Relaxed structures from a DFT study of an adlayer of Cp on Si-terminated ZrSi2(021) (axes c < a < b)

They can include metastable forms and reference structures, such as a clean host or a free molecule. Learned potentials proposed many of the starting structures, and made any amorphous part.

A slab (50 C, 50 H, 60 Si and 30 Zr atoms), relaxed in rev-vdW-DF2 with the first 50 atoms held:
190
Lattice="12.395 0 0 -1.3933 12.3164 0 0 0 27.5" pbc="T T F"
Si 7.082 2.377 6
Si 4.324 4.841 6
Si 1.566 7.304 6
Si 11.204 9.767 6
Si 8.446 12.23 6
Si 2.045 2.289 6.352
Si 11.682 4.753 6.352
Si 8.925 7.216 6.352
Si 6.167 9.679 6.352
Si 3.409 12.143 6.352
Zr 0.223 0.25 7.045
Zr 9.861 2.713 7.045
Zr 7.103 5.177 7.045
Zr 4.345 7.64 7.045
Zr 1.588 10.103 7.045
Zr 7.454 0.019 7.301
Zr 4.696 2.482 7.301
Zr 1.939 4.946 7.301
Zr -0.819 7.409 7.301
Zr 8.818 9.872 7.301
Si 2.875 0.443 7.993
Si 0.117 2.906 7.993
Si 9.754 5.369 7.993
Si 6.997 7.833 7.993
Si 4.239 10.296 7.993
Si 10.233 0.355 8.345
Si 7.476 2.818 8.345
Si 4.718 5.282 8.345
Si 1.96 7.745 8.345
Si -0.797 10.208 8.345
Si 5.992 1.158 9.291
Si 3.235 3.621 9.291
Si 0.477 6.085 9.291
Si 10.114 8.548 9.291
Si 7.357 11.011 9.291
Si 0.956 1.07 9.642
Si 10.593 3.533 9.642
Si 7.835 5.997 9.642
Si 5.078 8.46 9.642
Si 2.32 10.923 9.642
Zr 8.771 1.494 10.335
Zr 6.014 3.957 10.335
Zr 3.256 6.421 10.335
Zr 0.499 8.884 10.335
Zr 10.136 11.347 10.335
Zr 3.607 1.263 10.591
Zr 0.849 3.726 10.591
Zr 10.487 6.189 10.591
Zr 7.729 8.653 10.591
Zr 4.971 11.116 10.591
Si 8.692 4.179 11.244
Si 3.175 9.11 11.247
Si 11.444 1.721 11.255
Si 5.93 6.652 11.251
Si 0.416 11.577 11.251
Si 6.344 1.556 11.63
Si 3.576 4.015 11.627
Si 0.828 6.478 11.632
Si 10.465 8.939 11.625
Si 7.707 11.408 11.633
Si 2.118 2.378 12.609
Si 11.759 4.837 12.618
Si 9.011 7.304 12.611
Si 6.241 9.766 12.603
Si 3.49 12.239 12.617
Si 9.432 2.268 13.038
Si 6.671 4.773 12.988
Si 3.908 7.218 13.028
Si 1.164 9.687 12.993
Si 10.78 12.136 13.034
Zr 7.558 0.149 13.573
Zr 4.799 2.619 13.555
Zr 2.04 5.078 13.571
Zr -0.711 7.533 13.563
Zr 8.924 9.988 13.558
Zr 2.527 0.044 13.879
Zr -0.235 2.48 13.878
Zr 9.393 4.947 13.874
Zr 6.659 7.434 13.873
Zr 3.886 9.887 13.884
Si 7.405 2.919 14.341
Si 4.673 5.33 14.335
Si -0.842 10.244 14.319
Si 10.174 0.384 14.41
Si 1.907 7.84 14.38
Si 2.412 2.528 15.148
Si 6.542 9.912 15.126
Si 5.182 0.108 15.151
Si -0.336 4.964 15.165
Si 9.314 7.46 15.154
H 9.323 3.595 15.771
H 3.85 8.499 15.817
H 12.028 0.9 15.924
H 0.9 10.332 15.907
C 8.223 3.612 16.006
H 6.338 5.405 16.023
C 2.747 8.514 16.043
C 5.246 5.688 16.13
C -0.181 10.597 16.087
C 10.932 0.855 16.156
H 1.421 0.515 16.517
H 8.159 5.821 16.535
H 5.458 7.924 16.534
H 2.61 10.736 16.539
H 8 1.452 16.615
H 10.67 3.048 16.703
H 2.595 6.356 16.699
H -0.614 8.512 16.748
H 4.729 3.62 16.806
C 7.922 4.807 16.834
H 9.52 10.986 16.773
H 5.373 1.709 16.877
C 7.901 2.487 16.925
H 0.089 2.884 16.913
H 2.408 4.074 16.92
H -0.275 6.57 16.854
C 5.244 6.933 16.929
H 9.538 8.947 16.943
C 2.442 9.716 16.865
H 6.852 11.46 16.859
C -0.17 11.831 16.9
C 10.583 2.014 17.008
C 2.457 7.395 16.985
C -0.588 9.554 17.047
H 4.382 10.434 16.994
C 2.306 2.996 17.138
C 4.784 4.665 17.09
C -0.26 5.502 17.14
C 6.618 10.415 17.123
C 9.333 12.015 17.075
C 5.318 0.637 17.152
H 7.128 7.801 17.201
C 9.363 7.896 17.228
H 9.906 5.126 17.301
H 3.095 0.378 17.37
C 0.936 2.659 17.539
C 5.248 10.208 17.591
C 4.058 0.326 17.846
C 10.871 5.084 17.782
C 8.026 7.68 17.779
H 7.408 0.464 18.126
C 7.455 2.986 18.114
C 7.523 4.411 18.074
C 2.091 9.336 18.119
C 6.334 0.373 18.214
C 0.729 5.319 18.239
H 1.798 5.465 18.18
C 4.939 6.635 18.219
C 2.049 7.902 18.18
C -0.439 11.511 18.194
C 10.347 0.161 18.297
C 10.28 1.595 18.259
C 4.639 5.233 18.32
C 7.426 10.012 18.298
C -0.712 10.103 18.286
C 3.093 2.678 18.362
C 10.241 7.542 18.375
H 11.322 7.593 18.41
H 8.503 10.059 18.379
H 4.163 2.774 18.483
C 0.906 2.224 18.827
H 7.301 5.065 18.907
C 5.24 9.729 18.877
H 1.887 10.007 18.946
H 7.122 2.414 18.973
H 4.875 7.348 19.036
H -0.477 12.208 19.025
H 10.007 2.235 19.094
C 11.094 4.71 19.075
C 8.103 7.241 19.08
H 1.761 7.337 19.061
C 2.901 12.293 19.146
H 4.346 4.731 19.24
H -0.964 9.585 19.209
H 8.756 11.887 19.188
C 6.581 9.694 19.34
C 5.699 0.067 19.387
H 0.013 1.959 19.388
C 2.24 2.279 19.351
C 0.089 4.912 19.371
C 9.468 7.216 19.463
H 4.348 9.509 19.46
H 7.253 7.017 19.723
H 10.327 4.397 19.782
H 2.139 12.048 19.886
H 0.574 4.704 20.325
H 6.906 9.392 20.335
H 4.808 12.164 20.329
H 2.538 1.994 20.36
H 9.855 6.925 20.439

A slab (50 C, 50 H, 60 Si and 30 Zr atoms), relaxed in rev-vdW-DF2 with the first 50 atoms held:
190
Lattice="12.395 0 0 -1.3933 12.3164 0 0 0 27.5" pbc="T T F"
Si 7.082 2.377 6
Si 4.324 4.841 6
Si 1.566 7.304 6
Si 11.204 9.767 6
Si 8.446 12.23 6
Si 2.045 2.289 6.352
Si 11.682 4.753 6.352
Si 8.925 7.216 6.352
Si 6.167 9.679 6.352
Si 3.409 12.143 6.352
Zr 0.223 0.25 7.045
Zr 9.861 2.713 7.045
Zr 7.103 5.177 7.045
Zr 4.345 7.64 7.045
Zr 1.588 10.103 7.045
Zr 7.454 0.019 7.301
Zr 4.696 2.482 7.301
Zr 1.939 4.946 7.301
Zr -0.819 7.409 7.301
Zr 8.818 9.872 7.301
Si 2.875 0.443 7.993
Si 0.117 2.906 7.993
Si 9.754 5.369 7.993
Si 6.997 7.833 7.993
Si 4.239 10.296 7.993
Si 10.233 0.355 8.345
Si 7.476 2.818 8.345
Si 4.718 5.282 8.345
Si 1.96 7.745 8.345
Si -0.797 10.208 8.345
Si 5.992 1.158 9.291
Si 3.235 3.621 9.291
Si 0.477 6.085 9.291
Si 10.114 8.548 9.291
Si 7.357 11.011 9.291
Si 0.956 1.07 9.642
Si 10.593 3.533 9.642
Si 7.835 5.997 9.642
Si 5.078 8.46 9.642
Si 2.32 10.923 9.642
Zr 8.771 1.494 10.335
Zr 6.014 3.957 10.335
Zr 3.256 6.421 10.335
Zr 0.499 8.884 10.335
Zr 10.136 11.347 10.335
Zr 3.607 1.263 10.591
Zr 0.849 3.726 10.591
Zr 10.487 6.189 10.591
Zr 7.729 8.653 10.591
Zr 4.971 11.116 10.591
Si 11.44 1.714 11.232
Si 5.936 6.631 11.242
Si 3.177 9.11 11.244
Si 0.416 11.58 11.227
Si 8.681 4.177 11.273
Si 3.595 4.021 11.638
Si 0.816 6.483 11.618
Si 10.451 8.956 11.638
Si 6.366 1.544 11.659
Si 7.709 11.409 11.662
Si 2.112 2.394 12.591
Si 11.735 4.857 12.58
Si 9.003 7.318 12.617
Si 6.255 9.77 12.631
Si 3.485 12.236 12.594
Si 1.189 9.687 12.944
Si 3.934 7.205 12.989
Si 10.841 12.125 12.985
Si 9.426 2.251 13.062
Si 6.683 4.701 13.082
Zr 2.025 5.087 13.55
Zr 4.79 2.611 13.593
Zr -0.718 7.556 13.55
Zr 8.936 10.014 13.635
Zr 7.585 0.109 13.661
Zr -0.246 2.497 13.813
Zr 2.51 0.056 13.853
Zr 9.383 4.965 13.855
Zr 6.635 7.392 13.86
Zr 3.873 9.904 13.857
Si 1.933 7.787 14.26
Si -0.72 10.267 14.337
Si 10.378 0.432 14.425
Si 4.689 5.353 14.386
Si 7.472 2.774 14.475
Si 5.003 0.099 15.073
Si 2.327 2.605 15.089
Si -0.457 5.038 15.057
Si 9.263 7.499 15.177
Si 6.41 9.823 15.222
H 0.127 1.359 15.632
H 6.72 6.333 15.735
H 1.237 10.045 15.725
H 3.421 7.367 15.939
C 11.439 1.167 15.989
C 5.629 6.051 15.974
C 0.305 10.589 16.005
H 8.592 0.252 16.102
H 9.293 2.779 16.053
C 2.495 7.976 16.078
C 8.234 2.52 16.284
H 2.759 0.296 16.42
H 6.14 3.898 16.391
H 3.461 10.031 16.422
H 10.481 11.316 16.528
H 1.003 3.704 16.645
C 8.248 1.089 16.718
H 10.97 3.285 16.671
H 9.24 5.363 16.675
H 4.979 8.077 16.71
H -0.794 8.8 16.744
H 6.31 0.77 16.806
C 5.822 4.842 16.809
H 1.35 6.214 16.789
H 11.567 6.617 16.803
C 2.856 9.204 16.814
C 0.75 11.783 16.776
C 5.21 0.58 16.947
C 11.046 2.239 16.931
C 1.956 3.203 16.939
C 5.083 7.028 16.943
C 10.194 12.301 16.876
H 4.628 2.78 17.004
H 3.223 5.08 17.017
C 11.492 5.528 16.977
H 9.163 9.091 16.969
C -0.367 9.755 17.021
C 1.725 7.189 17.052
H 5.894 11.179 17.056
H 7.051 7.606 17.194
C 9.265 8.004 17.175
C 6.425 10.221 17.217
H 8.506 11.065 17.199
C 10.1 5.161 17.319
C 4.752 1.852 17.547
C 7.905 3.233 17.531
C 2.775 4.264 17.57
H 7.827 4.304 17.61
C 7.986 7.508 17.719
C 7.753 10.556 17.778
H 0.936 1.469 17.981
H 4.097 10.924 18.037
C 8.034 1.029 18.069
C 1.548 2.349 18.081
C 5.472 5.103 18.094
C 2.403 9.089 18.098
C 0.458 11.577 18.091
C 3.797 11.952 18.083
C 11.283 0.335 18.153
C 10.946 1.729 18.19
C -0.152 5.188 18.212
C 5.003 6.46 18.179
C 1.712 7.829 18.248
C -0.261 10.342 18.244
C 10.19 7.849 18.343
H 0.909 5.307 18.363
H 11.253 8.036 18.372
H 4.734 9.185 18.391
C 5.74 9.579 18.387
C 7.79 2.354 18.559
C 10.052 4.742 18.614
H 8.044 0.137 18.687
C 4.636 1.683 18.897
C 2.731 4.113 18.921
H 5.514 4.386 18.91
H 2.53 9.823 18.891
H 0.747 12.24 18.904
C 8.123 7.148 19.02
H 9.904 11.985 19.011
H 10.72 2.293 19.089
H 4.69 6.968 19.09
C 7.806 10.254 19.102
C 4.908 0.311 19.23
C 1.954 2.931 19.237
H 9.164 4.492 19.184
C 11.38 4.753 19.162
H 1.251 7.474 19.17
H -0.634 9.948 19.188
C 9.489 7.396 19.415
C 6.54 9.665 19.48
H 4.404 2.459 19.619
H 7.59 2.602 19.602
H 3.176 4.785 19.656
H 7.323 6.801 19.673
H 8.652 10.4 19.771
H 1.744 2.566 20.244
H 11.649 4.462 20.178
H 3.505 12.201 20.234
H 9.912 7.203 20.402
H 6.278 9.324 20.483

A slab (50 C, 50 H, 60 Si and 30 Zr atoms), relaxed in rev-vdW-DF2 with the first 50 atoms held:
190
Lattice="12.395 0 0 -1.3933 12.3164 0 0 0 27.5" pbc="T T F"
Si 7.082 2.377 6
Si 4.324 4.841 6
Si 1.566 7.304 6
Si 11.204 9.767 6
Si 8.446 12.23 6
Si 2.045 2.289 6.352
Si 11.682 4.753 6.352
Si 8.925 7.216 6.352
Si 6.167 9.679 6.352
Si 3.409 12.143 6.352
Zr 0.223 0.25 7.045
Zr 9.861 2.713 7.045
Zr 7.103 5.177 7.045
Zr 4.345 7.64 7.045
Zr 1.588 10.103 7.045
Zr 7.454 0.019 7.301
Zr 4.696 2.482 7.301
Zr 1.939 4.946 7.301
Zr -0.819 7.409 7.301
Zr 8.818 9.872 7.301
Si 2.875 0.443 7.993
Si 0.117 2.906 7.993
Si 9.754 5.369 7.993
Si 6.997 7.833 7.993
Si 4.239 10.296 7.993
Si 10.233 0.355 8.345
Si 7.476 2.818 8.345
Si 4.718 5.282 8.345
Si 1.96 7.745 8.345
Si -0.797 10.208 8.345
Si 5.992 1.158 9.291
Si 3.235 3.621 9.291
Si 0.477 6.085 9.291
Si 10.114 8.548 9.291
Si 7.357 11.011 9.291
Si 0.956 1.07 9.642
Si 10.593 3.533 9.642
Si 7.835 5.997 9.642
Si 5.078 8.46 9.642
Si 2.32 10.923 9.642
Zr 8.771 1.494 10.335
Zr 6.014 3.957 10.335
Zr 3.256 6.421 10.335
Zr 0.499 8.884 10.335
Zr 10.136 11.347 10.335
Zr 3.607 1.263 10.591
Zr 0.849 3.726 10.591
Zr 10.487 6.189 10.591
Zr 7.729 8.653 10.591
Zr 4.971 11.116 10.591
Si 11.435 1.712 11.241
Si 5.935 6.643 11.248
Si 0.416 11.55 11.245
Si 8.697 4.186 11.26
Si 3.16 9.106 11.251
Si 6.356 1.572 11.624
Si 3.6 4.028 11.607
Si 7.721 11.42 11.624
Si 0.821 6.496 11.654
Si 10.491 8.944 11.666
Si 3.479 12.235 12.549
Si 2.126 2.381 12.559
Si 11.777 4.861 12.63
Si 6.242 9.774 12.563
Si 9.032 7.33 12.659
Si 9.427 2.294 13.038
Si 6.719 4.78 12.972
Si 3.93 7.226 13.001
Si 1.165 9.631 13.083
Si 10.812 12.099 13.052
Zr 4.812 2.637 13.55
Zr 7.565 0.168 13.556
Zr 2.089 5.082 13.553
Zr 8.936 10.022 13.592
Zr -0.695 7.525 13.689
Zr 2.514 0.018 13.823
Zr -0.253 2.493 13.788
Zr 3.865 9.915 13.826
Zr 9.414 4.973 13.918
Zr 6.644 7.45 13.854
Si 4.755 5.331 14.3
Si 10.224 0.408 14.351
Si 7.459 2.927 14.406
Si 2.037 7.743 14.474
Si -0.765 10.29 14.514
Si 2.335 2.654 14.879
Si 6.449 10.051 14.882
Si 5.018 0.097 14.988
Si -0.327 4.836 15.191
Si 9.087 7.57 15.239
H 6.457 4.95 15.839
H 4.002 7.546 15.828
H 1.303 11.323 15.787
H 9.494 3.486 15.89
C 8.395 3.503 16.115
C 5.507 5.475 16.08
C 0.211 11.104 16.072
C 10.622 0.486 16.233
C 3.036 7.969 16.18
H 10.222 12.284 16.164
H 0.945 0.935 16.415
H 6.458 7.567 16.391
H 8.152 1.257 16.483
H 10.132 5.62 16.52
H -0.694 7.665 16.547
H 3.748 10.155 16.468
H 11.372 2.61 16.634
H 5.766 1.59 16.665
C 5.272 0.612 16.849
C 7.971 2.269 16.841
C 5.861 6.736 16.789
C -0.337 12.259 16.84
H 4.494 3.643 16.926
H 8.217 5.636 16.895
H 0.736 9.056 16.914
C 3.31 9.245 16.892
H 9.919 9.225 16.93
H 8.136 10.938 16.895
C 10.856 1.723 17.012
C 8.037 4.58 17.065
C 4.826 4.663 17.11
H 0.532 6.04 17.103
H 2.371 6.011 17.085
C 9.645 8.169 17.128
C 0.355 10.049 17.119
C -0.192 5.221 17.162
C 2.524 7.074 17.246
C 8.467 11.936 17.164
H 3.183 1.401 17.271
C 10.968 7.409 17.341
C 10.815 5.868 17.36
H 5.753 11.799 17.516
C 4.038 0.839 17.633
H 6.464 9.381 17.684
H 2.797 3.836 17.814
C 4.746 12.132 17.754
H 0.538 2.433 17.959
C 7.415 2.615 18.038
C 5.445 6.636 18.082
C -0.474 11.914 18.149
C 7.493 4.037 18.189
C 2.977 9.095 18.203
C 10.35 1.558 18.264
C 4.802 5.36 18.275
C -0.044 10.551 18.319
C 9.745 0.251 18.365
C 2.499 7.75 18.426
C 0.106 4.498 18.552
C 10.293 5.31 18.648
C 9.033 8.154 18.602
C 0.861 3.149 18.732
C 2.331 3.383 18.68
C 11.378 7.767 18.734
C 6.825 9.468 18.71
H 8.843 10.275 18.734
H 7.008 1.919 18.769
H 8.369 7.283 18.757
H 0.585 0.255 18.95
C 4.192 0.298 18.87
H 5.588 7.38 18.857
H 10.345 2.308 19.049
H 3.032 9.876 18.955
C 4.11 12.006 18.951
H 7.181 4.588 19.074
H 0.762 5.219 19.09
H 9.322 5.562 19.058
H -0.012 7.611 19.125
C 8.267 9.41 19.107
H 4.377 5.035 19.221
C 11.185 4.546 19.264
H -0.031 10.025 19.268
H 7.865 12.177 19.26
H 2.24 7.332 19.401
C 10.29 8.037 19.446
H 3.46 0.328 19.677
H 4.968 9.505 19.837
C 6.054 9.537 19.819
H 4.526 11.545 19.844
C 2.903 3.036 19.853
C 0.678 2.546 20.105
H 3.961 3.099 20.107
H 11.047 4.106 20.252
H 12.125 2.19 20.503
H 10.27 8.146 20.528
C 8.195 9.533 20.612
C 1.872 2.496 20.736
C 6.904 9.611 21.001
H 9.061 9.616 21.263
H 2.053 2.108 21.739
H 6.545 9.73 22.023

A slab (60 Si and 30 Zr atoms), relaxed in rev-vdW-DF2 with the first 50 atoms held:
90
Lattice="12.395 0 0 -1.3933 12.3164 0 0 0 27.5" pbc="T T F"
Si 7.082 2.377 6
Si 4.324 4.841 6
Si 1.566 7.304 6
Si 11.204 9.767 6
Si 8.446 12.23 6
Si 2.045 2.289 6.352
Si 11.682 4.753 6.352
Si 8.925 7.216 6.352
Si 6.167 9.679 6.352
Si 3.409 12.143 6.352
Zr 0.223 0.25 7.045
Zr 9.861 2.713 7.045
Zr 7.103 5.177 7.045
Zr 4.345 7.64 7.045
Zr 1.588 10.103 7.045
Zr 7.454 0.019 7.301
Zr 4.696 2.482 7.301
Zr 1.939 4.946 7.301
Zr -0.819 7.409 7.301
Zr 8.818 9.872 7.301
Si 2.875 0.443 7.993
Si 0.117 2.906 7.993
Si 9.754 5.369 7.993
Si 6.997 7.833 7.993
Si 4.239 10.296 7.993
Si 10.233 0.355 8.345
Si 7.476 2.818 8.345
Si 4.718 5.282 8.345
Si 1.96 7.745 8.345
Si -0.797 10.208 8.345
Si 5.992 1.158 9.291
Si 3.235 3.621 9.291
Si 0.477 6.085 9.291
Si 10.114 8.548 9.291
Si 7.357 11.011 9.291
Si 0.956 1.07 9.642
Si 10.593 3.533 9.642
Si 7.835 5.997 9.642
Si 5.078 8.46 9.642
Si 2.32 10.923 9.642
Zr 8.771 1.494 10.335
Zr 6.014 3.957 10.335
Zr 3.256 6.421 10.335
Zr 0.499 8.884 10.335
Zr 10.136 11.347 10.335
Zr 3.607 1.263 10.591
Zr 0.849 3.726 10.591
Zr 10.487 6.189 10.591
Zr 7.729 8.653 10.591
Zr 4.971 11.116 10.591
Si 11.431 1.696 11.269
Si 8.673 4.16 11.269
Si 5.915 6.622 11.271
Si 3.159 9.086 11.269
Si 0.4 11.55 11.27
Si 6.409 1.624 11.663
Si 3.65 4.086 11.662
Si 0.893 6.551 11.663
Si 10.53 9.014 11.663
Si 7.773 11.477 11.663
Si 2.187 2.448 12.597
Si 11.824 4.912 12.598
Si 9.067 7.375 12.598
Si 6.309 9.838 12.598
Si 3.552 12.301 12.598
Si 9.481 2.288 13.012
Si 6.723 4.751 13.013
Si 3.965 7.215 13.013
Si 1.208 9.678 13.012
Si 10.845 12.141 13.013
Zr 7.635 0.222 13.651
Zr 4.878 2.686 13.651
Zr 2.12 5.149 13.651
Zr -0.637 7.612 13.651
Zr 9 10.076 13.652
Zr 2.53 0.057 13.87
Zr -0.228 2.521 13.87
Zr 9.409 4.984 13.87
Zr 6.652 7.447 13.87
Zr 3.894 9.91 13.87
Si 10.39 0.531 14.525
Si 7.633 2.994 14.525
Si 4.875 5.457 14.525
Si 2.117 7.921 14.525
Si -0.64 10.384 14.525
Si 5.105 0.164 14.934
Si 2.347 2.628 14.933
Si -0.411 5.091 14.935
Si 9.227 7.555 14.935
Si 6.469 10.018 14.935
